Relaxed crystal structures

KNiPS4 (P42/mnm), relaxed in r2SCAN+rVV10:
{"group": "P4_2/mnm", "cell": {"a": 8.243, "c": 10.561}, "sites": [["K", "4d", 0, 0.5, 0.25], ["Ni", "2a", 0, 0, 0], ["Ni", "2b", 0, 0, 0.5], ["P", "4f", 0.2495, 0.2495, 0], ["S", "8i", 0.2337, 0.4969, 0], ["S", "8j", 0.1354, 0.1354, 0.1463]]}

KNi2S2 (I4/mmm), relaxed in r2SCAN+rVV10:
{"group": "I4/mmm", "cell": {"a": 3.686, "c": 12.987}, "sites": [["K", "2a", 0, 0, 0], ["Ni", "4d", 0, 0.5, 0.25], ["S", "4e", 0, 0, 0.3527]]}

K2Ni3S4 (Fddd), relaxed in r2SCAN+rVV10:
{"group": "Fddd", "origin": 2, "cell": {"a": 5.694, "b": 9.951, "c": 25.639}, "sites": [["K", "16g", 0.125, 0.125, 0.5457], ["Ni", "8a", 0.125, 0.125, 0.125], ["Ni", "16g", 0.125, 0.125, 0.3744], ["S", "32h", 0.129, 0.2914, 0.1815]]}

KNi2P2 (I4/mmm), relaxed in r2SCAN+rVV10:
{"group": "I4/mmm", "cell": {"a": 3.832, "c": 12.302}, "sites": [["K", "2a", 0, 0, 0], ["Ni", "4d", 0, 0.5, 0.25], ["P", "4e", 0, 0, 0.3384]]}

K2Ni5P5 (I4/m), relaxed in r2SCAN+rVV10:
{"group": "I4/m", "cell": {"a": 8.519, "c": 12.406}, "sites": [["K", "8h", 0.3868, 0.1939, 0], ["Ni", "4d", 0, 0.5, 0.25], ["Ni", "16i", 0.1991, 0.0994, 0.2517], ["P", "4e", 0, 0, 0.3424], ["P", "16i", 0.4003, 0.2011, 0.3373]]}

K2NiP2 (Cmcm), relaxed in r2SCAN+rVV10:
{"group": "Cmcm", "cell": {"a": 6.351, "b": 13.59, "c": 5.52}, "sites": [["K", "4c", 0, 0.7876, 0.25], ["K", "4c", 0, 0.4137, 0.25], ["Ni", "4a", 0, 0, 0], ["P", "8g", 0.1714, 0.1012, 0.25]]}

KNi2P2 (I4/mmm), relaxed in r2SCAN:
{"group": "I4/mmm", "cell": {"a": 3.85, "c": 12.465}, "sites": [["K", "2a", 0, 0, 0], ["Ni", "4d", 0, 0.5, 0.25], ["P", "4e", 0, 0, 0.3365]]}

KNi2Ge2 (I4/mmm), relaxed in r2SCAN+rVV10:
{"group": "I4/mmm", "cell": {"a": 3.886, "c": 12.984}, "sites": [["K", "2a", 0, 0, 0], ["Ni", "4d", 0, 0.5, 0.25], ["Ge", "4e", 0, 0, 0.3468]]}

KNi2P2 (C2/m), relaxed in r2SCAN+rVV10:
{"group": "C2/m", "cell": {"a": 5.041, "b": 6.164, "c": 6.662, "beta": 116.7}, "sites": [["K", "2a", 0, 0, 0], ["Ni", "4h", 0, 0.2968, 0.5], ["P", "4i", 0.7306, 0, 0.3581]]}

K2Ni4GeP3 (Pm), relaxed in r2SCAN+rVV10:
{"group": "Pm", "cell": {"a": 5.059, "b": 6.264, "c": 6.734, "beta": 116.79}, "sites": [["K", "1a", 0, 0, 0], ["K", "1b", 0.4908, 0.5, -0.02], ["Ni", "2c", -0.0123, 0.3004, 0.4758], ["Ni", "2c", 0.4981, 0.7913, 0.4786], ["P", "1a", 0.7329, 0, 0.3522], ["Ge", "1a", 0.2846, 0, 0.6525], ["P", "1b", 0.2252, 0.5, 0.3457], ["P", "1b", 0.7638, 0.5, 0.6195]]}
